Relaxed structures from a DFT study of one Mo atom on free-standing monolayer 1H-WS2 with a vacancy of one W and three of its S neighbours (cut from the upper face)

They can include metastable forms and reference structures, such as a clean host or a free molecule. Learned potentials proposed many of the starting structures, and made any amorphous part.

A slab (MoS51W26, net moment 4 μB), relaxed in r2SCAN+rVV10:
78
Lattice="14.2655 8.2362 0 -14.2655 8.2362 0 0 0 17" pbc="T T F"
S 0.073 1.715 6.85
S -1.468 15.522 6.848
S -1.586 4.53 6.911
S 1.605 4.522 6.934
S 9.532 7.316 6.91
S 11.122 10.033 6.888
S -3.13 12.792 6.933
S -4.765 4.538 6.999
S 4.75 4.543 6.978
S -9.62 7.304 7.042
S -6.371 7.29 7.014
S -3.179 7.29 6.982
S 0.005 7.309 6.964
S 3.177 7.307 6.987
S 6.345 7.316 6.981
S -11.137 9.987 6.99
S -7.945 10.031 6.994
S -4.755 10.038 6.986
S -1.575 10.058 6.979
S 1.589 10.072 6.996
S 4.75 10.08 7.015
S 7.937 10.066 6.999
S -6.344 12.785 6.962
S 6.306 12.812 7.038
S 0.031 12.858 6.991
S 3.113 12.887 7.043
W -1.486 2.644 8.4
W 11.215 8.173 8.399
W 1.513 2.682 8.47
W -3.153 5.436 8.528
W 0.004 5.433 8.486
W 3.164 5.452 8.533
W 6.345 5.472 8.531
W -1.583 8.212 8.532
W 1.584 8.22 8.542
W 7.964 8.22 8.527
Mo 14.196 8.255 8.469
W 9.569 10.928 8.539
W -9.536 10.951 8.546
W -6.344 10.962 8.541
W -3.156 10.977 8.532
W -0.003 10.99 8.547
W -4.72 13.723 8.484
W -1.584 13.792 8.47
W -6.341 5.462 8.578
W -11.219 8.208 8.6
W -7.965 8.219 8.573
W -4.759 8.209 8.554
W 4.76 8.224 8.555
W 3.149 10.996 8.574
W 6.348 10.968 8.579
W 4.706 13.736 8.609
W 1.532 13.82 8.601
S -1.526 4.433 10.026
S 9.647 7.312 10.025
S 11.324 9.915 10.015
S 3.074 1.816 10.095
S -4.712 4.518 10.111
S 1.536 4.485 10.057
S 4.753 4.553 10.098
S -6.349 7.305 10.127
S -3.154 7.273 10.097
S -0.003 7.261 10.076
S 3.164 7.287 10.102
S 6.374 7.302 10.096
S 7.98 10.029 10.111
S -7.94 10.058 10.113
S -4.747 10.06 10.101
S -1.584 10.051 10.099
S 1.568 10.055 10.115
S 4.748 10.053 10.127
S -6.306 12.816 10.074
S 6.333 12.797 10.147
S -3.134 12.871 10.056
S -0.052 12.874 10.095
S 1.377 15.659 10.118
S -9.587 7.349 10.152
S 3.091 12.836 10.152

A slab (MoS51W26, net moment 2 μB), relaxed in r2SCAN+rVV10:
78
Lattice="14.2655 8.2362 0 -14.2655 8.2362 0 0 0 17" pbc="T T F"
S -1.607 4.496 6.847
S 1.568 4.496 6.847
S -0.019 1.6 6.881
S -4.778 4.568 6.885
S 4.737 4.568 6.885
S 7.942 4.604 6.925
S -9.617 7.325 6.944
S -6.376 7.333 6.898
S -3.189 7.322 6.872
S -0.02 7.323 6.852
S 3.149 7.323 6.872
S 6.336 7.333 6.898
S 9.576 7.324 6.943
S -11.159 9.992 6.905
S 11.119 9.991 6.904
S -7.949 10.076 6.902
S -4.758 10.106 6.903
S -1.593 10.134 6.889
S 1.553 10.135 6.889
S 4.718 10.106 6.903
S 7.909 10.076 6.902
S 6.283 12.841 6.925
S -3.113 12.936 6.975
S 3.072 12.937 6.975
S -0.02 13.089 6.985
W -1.534 2.654 8.398
W 1.495 2.654 8.399
W -0.02 5.445 8.389
W -3.172 5.466 8.426
W 3.132 5.467 8.426
W -4.766 8.248 8.445
W 4.726 8.248 8.445
W -1.596 8.251 8.421
W 1.556 8.251 8.421
W 4.713 2.74 8.453
W -9.562 5.525 8.515
W -6.359 5.499 8.458
W 6.318 5.499 8.458
W 9.522 5.525 8.515
W -11.189 8.207 8.53
W 11.148 8.207 8.53
W -7.965 8.251 8.468
W 7.924 8.251 8.467
W -6.357 10.996 8.468
W -3.168 11.024 8.472
W 3.128 11.025 8.472
W 6.317 10.996 8.468
W 9.513 10.976 8.453
W -0.02 11.061 8.46
Mo -0.018 16.405 8.532
W -1.583 13.864 8.601
W 1.542 13.866 8.601
S -3.118 1.836 10.009
S 3.078 1.836 10.009
S -1.552 4.49 9.956
S 1.512 4.491 9.957
S -7.937 4.587 10.037
S -4.751 4.577 10.004
S 4.711 4.578 10.004
S 7.896 4.587 10.037
S -6.352 7.336 10.013
S -3.164 7.311 9.985
S -0.02 7.293 9.96
S 3.124 7.311 9.985
S 6.312 7.336 10.013
S -7.959 10.081 10.022
S -4.76 10.075 10.018
S -1.583 10.078 10
S 1.544 10.078 10
S 4.72 10.075 10.018
S 7.92 10.081 10.021
S -9.55 7.367 10.067
S 9.509 7.367 10.066
S -3.168 12.835 10.09
S 3.127 12.835 10.089
S -0.02 12.853 10.112
S -12.745 7.443 10.153
S 12.706 7.443 10.15

A slab (MoS51W26), relaxed in r2SCAN+rVV10:
78
Lattice="14.2655 8.2362 0 -14.2655 8.2362 0 0 0 17" pbc="T T F"
S 0.067 1.717 6.849
S -1.454 15.556 6.849
S -3.144 1.815 6.917
S -1.594 4.586 6.858
S 1.603 4.561 6.896
S 7.898 4.563 6.936
S 9.497 7.324 6.858
S -0.003 7.351 6.936
S -3.149 12.803 6.896
S -7.977 4.605 7.04
S -4.799 4.561 6.96
S 4.737 4.565 6.954
S -9.646 7.321 7.043
S -6.4 7.31 7.007
S -3.199 7.308 6.966
S 3.172 7.35 6.961
S 6.337 7.352 6.966
S -11.147 9.982 6.964
S -7.968 10.048 6.98
S -4.779 10.051 6.961
S -1.585 10.087 6.954
S 1.58 10.113 6.98
S 4.735 10.123 7.007
S 7.916 10.111 6.96
S 0.047 12.898 6.964
S 3.102 12.93 7.043
W -1.447 2.7 8.359
W 1.528 2.724 8.436
W 11.204 8.139 8.359
W -1.595 13.786 8.436
W -4.732 2.732 8.481
W 4.71 2.738 8.53
W -3.167 5.435 8.499
W -0.01 5.47 8.452
W 3.155 5.493 8.503
W 6.332 5.498 8.505
W 9.523 5.51 8.452
W -4.779 8.228 8.537
W -1.595 8.239 8.505
W 1.574 8.254 8.52
W 4.75 8.261 8.537
W 7.975 8.261 8.499
W -6.362 10.982 8.52
W -3.18 10.993 8.503
W -0.016 11.024 8.53
Mo -0.245 0.141 8.58
W -9.573 5.527 8.616
W -6.355 5.485 8.576
W -11.259 8.21 8.603
W -7.988 8.243 8.568
W 3.133 11.033 8.568
W 6.338 10.997 8.576
W 1.526 13.882 8.603
S -1.533 4.453 9.998
S 1.528 4.529 10.018
S 7.943 4.604 10.049
S -0.016 7.291 10.049
S 9.643 7.337 9.998
S -3.158 12.884 10.018
S -1.988 1.148 10.109
S 3.045 1.848 10.074
S -4.707 4.514 10.083
S -7.944 4.586 10.148
S 4.737 4.587 10.071
S -6.364 7.332 10.119
S -3.167 7.282 10.066
S 3.154 7.322 10.08
S 6.375 7.337 10.066
S -7.96 10.09 10.098
S -4.764 10.08 10.08
S -1.604 10.077 10.071
S 1.547 10.084 10.098
S 4.734 10.082 10.119
S 8.003 10.055 10.083
S -0.078 12.911 10.074
S -9.614 7.381 10.151
S -12.942 7.472 10.151
S 3.066 12.871 10.151

A slab (MoS51W26, net moment 2 μB), relaxed in r2SCAN+rVV10:
78
Lattice="14.2655 8.2362 0 -14.2655 8.2362 0 0 0 17" pbc="T T F"
S 0.07 1.738 6.848
S -1.47 15.542 6.847
S -3.147 1.817 6.888
S 1.604 4.543 6.933
S -1.589 4.551 6.911
S 9.53 7.336 6.911
S -3.133 12.812 6.933
S -7.962 4.596 7.039
S -4.768 4.558 7
S 4.749 4.563 6.978
S -9.622 7.324 7.043
S -6.374 7.31 7.015
S -3.182 7.31 6.982
S 0.003 7.33 6.963
S 3.175 7.327 6.987
S 6.343 7.336 6.982
S -11.139 10.008 6.99
S -7.947 10.051 6.996
S -4.758 10.059 6.987
S -1.577 10.078 6.978
S 1.587 10.093 6.996
S 4.748 10.101 7.015
S 7.934 10.086 7
S -6.346 12.805 6.963
S 0.029 12.878 6.99
S 3.111 12.907 7.043
W -1.489 2.664 8.399
W 11.213 8.193 8.399
Mo -0.071 0.041 8.466
W -4.699 2.712 8.54
W 1.51 2.703 8.469
W 4.727 2.736 8.547
W -3.156 5.457 8.528
W 0.002 5.454 8.485
W 3.162 5.473 8.533
W 6.343 5.493 8.532
W -1.586 8.233 8.532
W 1.581 8.24 8.542
W 7.962 8.241 8.528
W -6.346 10.983 8.542
W -3.159 10.997 8.533
W -0.006 11.011 8.547
W -4.722 13.744 8.485
W -1.586 13.812 8.469
W -9.562 5.52 8.61
W -6.344 5.482 8.58
W -11.221 8.228 8.601
W -7.967 8.239 8.574
W -4.761 8.229 8.555
W 4.758 8.245 8.555
W 3.146 11.016 8.574
W 6.346 10.988 8.58
W 1.529 13.84 8.601
S -2.943 1.699 10.015
S -1.528 4.453 10.026
S 9.645 7.332 10.025
S 3.071 1.836 10.095
S -4.715 4.538 10.112
S 1.533 4.506 10.056
S -7.936 4.581 10.148
S 4.75 4.574 10.098
S 7.957 4.6 10.076
S -6.352 7.326 10.128
S -3.156 7.293 10.097
S -0.005 7.281 10.076
S 3.161 7.308 10.102
S 6.371 7.323 10.097
S -12.892 7.443 10.116
S 7.978 10.05 10.112
S -7.943 10.079 10.114
S -4.749 10.081 10.102
S -1.587 10.071 10.098
S 1.565 10.075 10.114
S 4.745 10.074 10.128
S -3.136 12.892 10.056
S -0.055 12.894 10.095
S -9.59 7.37 10.152
S 3.088 12.856 10.153

A slab (MoS51W26, net moment 2 μB), relaxed in r2SCAN+rVV10:
78
Lattice="14.2655 8.2362 0 -14.2655 8.2362 0 0 0 17" pbc="T T F"
S -0.001 1.788 6.829
S -12.719 7.343 6.828
S 12.716 7.343 6.829
S -3.159 1.823 6.948
S 3.156 1.824 6.947
S -0.001 12.827 6.947
S -7.91 4.566 7.037
S -1.599 4.568 6.973
S 1.596 4.568 6.973
S 7.908 4.567 7.037
S -9.512 7.336 6.972
S -0.001 7.34 7.037
S 9.51 7.336 6.973
S -3.158 12.806 6.972
S 3.156 12.806 6.972
S -4.75 4.558 7.053
S 4.748 4.558 7.053
S -6.339 7.319 7.057
S -3.17 7.324 7.057
S 3.168 7.324 7.057
S 6.337 7.319 7.057
S -7.945 10.071 7.053
S -4.759 10.066 7.056
S -1.573 10.081 7.053
S 1.571 10.081 7.053
S 4.757 10.066 7.057
S 7.943 10.071 7.054
Mo -0.001 0 8.365
W -11.204 8.191 8.45
W -1.571 13.843 8.45
W 1.57 13.843 8.449
W -1.493 2.675 8.45
W 1.491 2.675 8.45
W -9.542 5.509 8.545
W -0.001 5.456 8.546
W 9.54 5.509 8.546
W 11.202 8.191 8.45
W -4.701 2.714 8.598
W 4.699 2.714 8.598
W -6.337 5.482 8.613
W -3.156 5.465 8.596
W 3.154 5.465 8.596
W 6.335 5.482 8.613
W -7.956 8.236 8.595
W -4.756 8.237 8.622
W -1.58 8.245 8.612
W 1.578 8.244 8.612
W 4.754 8.236 8.623
W 7.954 8.236 8.596
W -6.351 10.983 8.612
W -3.156 11.008 8.595
W -0.001 11.046 8.597
W 3.154 11.008 8.595
W 6.349 10.983 8.613
S -2.943 1.699 10.066
S 2.941 1.698 10.065
S -1.528 4.457 10.087
S 1.526 4.456 10.087
S -7.962 4.597 10.149
S 7.96 4.596 10.149
S -9.644 7.331 10.086
S -0.001 7.28 10.149
S 9.642 7.331 10.087
S -3.096 12.922 10.086
S 3.094 12.922 10.086
S -0.001 13.076 10.065
S -4.726 4.543 10.166
S 4.724 4.543 10.166
S -6.366 7.32 10.171
S -3.157 7.302 10.171
S 3.155 7.301 10.172
S 6.363 7.319 10.172
S -7.97 10.057 10.165
S -4.746 10.089 10.171
S -1.572 10.109 10.165
S 1.571 10.109 10.165
S 4.743 10.089 10.172
S 7.967 10.057 10.166

A slab (MoS51W26, net moment 2 μB), relaxed in r2SCAN+rVV10:
78
Lattice="14.2655 8.2362 0 -14.2655 8.2362 0 0 0 17" pbc="T T F"
S -1.582 4.671 6.83
S 9.429 7.27 6.83
S -3.156 1.822 6.904
S 1.621 4.563 6.932
S -3.141 12.787 6.932
S 0.048 1.73 6.969
S -4.773 4.54 7
S 4.748 4.557 6.978
S -9.552 7.307 7.031
S -6.352 7.295 7.023
S -3.185 7.335 6.977
S 3.18 7.333 6.986
S 6.321 7.326 6.977
S 0.02 7.364 6.956
S -11.119 10.001 6.966
S -7.943 10.039 7
S -4.761 10.051 6.986
S -1.573 10.082 6.978
S 1.6 10.095 7
S 4.772 10.09 7.023
S 7.947 10.1 7
S -6.368 12.773 6.956
S 0.045 12.864 6.965
S 3.161 12.855 7.031
S -1.474 15.565 6.969
S -7.941 4.584 7.061
W -1.485 2.867 8.368
W 11.04 8.089 8.368
W -4.67 2.696 8.52
W 1.561 2.747 8.467
W 4.729 2.737 8.548
W -3.151 5.475 8.51
W 0.007 5.494 8.475
W 3.165 5.487 8.535
W 6.336 5.482 8.529
W -1.58 8.244 8.528
W 7.949 8.227 8.51
W 1.594 8.25 8.545
W -6.348 10.966 8.545
W -3.169 10.987 8.535
W -0.006 11.008 8.548
W -4.755 13.719 8.475
W -1.599 13.747 8.467
W -9.544 5.51 8.616
W -6.325 5.473 8.599
W -7.938 8.221 8.578
W -4.757 8.233 8.561
W 4.757 8.239 8.561
W -11.089 8.273 8.6
W 3.177 10.999 8.578
W 6.363 10.977 8.599
W 1.556 13.703 8.6
Mo -0.702 0.405 8.792
S -13.018 7.516 9.623
S -2.548 1.471 10.027
S -1.532 4.544 10.038
S 9.564 7.291 10.038
S 3.07 1.868 10.118
S -4.677 4.509 10.106
S 1.534 4.54 10.063
S 4.751 4.574 10.101
S -6.329 7.318 10.144
S -3.151 7.3 10.093
S 0.004 7.306 10.075
S 3.163 7.31 10.112
S 6.368 7.315 10.093
S 8.022 10.032 10.106
S -7.944 10.074 10.117
S -4.749 10.078 10.112
S -1.586 10.071 10.101
S 1.569 10.079 10.117
S 4.763 10.058 10.144
S -6.325 12.816 10.075
S -3.165 12.874 10.063
S -0.083 12.879 10.118
S -7.922 4.574 10.164
S -9.551 7.371 10.17
S 3.106 12.822 10.17

A slab (S51W26), relaxed in r2SCAN+rVV10:
77
Lattice="14.2655 8.2362 0 -14.2655 8.2362 0 0 0 17" pbc="T T F"
S -3.196 1.845 6.873
S 3.193 1.845 6.872
S -1.619 4.64 6.898
S 1.617 4.64 6.898
S -9.439 7.318 6.897
S 9.437 7.318 6.898
S -3.211 12.752 6.897
S -0.001 12.784 6.872
S 3.208 12.752 6.897
S -7.899 4.56 6.983
S -4.76 4.57 6.991
S 4.758 4.571 6.991
S 7.897 4.56 6.983
S -6.32 7.315 6.998
S -3.176 7.343 6.998
S 3.174 7.342 6.998
S 6.318 7.315 6.999
S -0.001 7.353 6.983
S -7.929 10.073 6.99
S -4.772 10.052 6.998
S -1.58 10.067 6.99
S 1.578 10.066 6.99
S 4.77 10.051 6.998
S 7.928 10.073 6.991
S -0.001 1.681 7.21
S -12.811 7.396 7.209
S 12.809 7.396 7.21
W -1.59 2.808 8.368
W 1.588 2.808 8.368
W -11.04 8.209 8.367
W 11.038 8.209 8.368
W -1.638 13.692 8.367
W 1.636 13.692 8.367
W -4.719 2.724 8.529
W 4.717 2.724 8.528
W -9.518 5.495 8.499
W -3.166 5.499 8.544
W -0.001 5.483 8.5
W 3.164 5.499 8.545
W 9.516 5.495 8.5
W -7.922 8.228 8.544
W 7.92 8.228 8.545
W -3.18 10.982 8.544
W -0.001 11.025 8.528
W 3.178 10.982 8.544
W -6.332 5.485 8.558
W 6.33 5.485 8.558
W -4.756 8.237 8.573
W -1.586 8.248 8.558
W 1.584 8.248 8.558
W 4.754 8.236 8.574
W -6.351 10.977 8.558
W 6.349 10.977 8.558
S -2.97 1.715 10.008
S 2.969 1.714 10.008
S -1.553 4.518 10.049
S 1.551 4.518 10.049
S -9.578 7.322 10.048
S 9.576 7.322 10.049
S -3.137 12.87 10.048
S 3.135 12.87 10.048
S -0.001 13.044 10.007
S -4.73 4.547 10.108
S 4.728 4.546 10.108
S -7.947 4.588 10.099
S 7.945 4.588 10.1
S -6.351 7.315 10.127
S -3.161 7.316 10.127
S -0.001 7.298 10.099
S 3.159 7.316 10.128
S 6.349 7.315 10.128
S -7.965 10.059 10.107
S -4.757 10.079 10.127
S -1.574 10.104 10.107
S 1.572 10.104 10.107
S 4.754 10.079 10.128
S 7.962 10.059 10.108
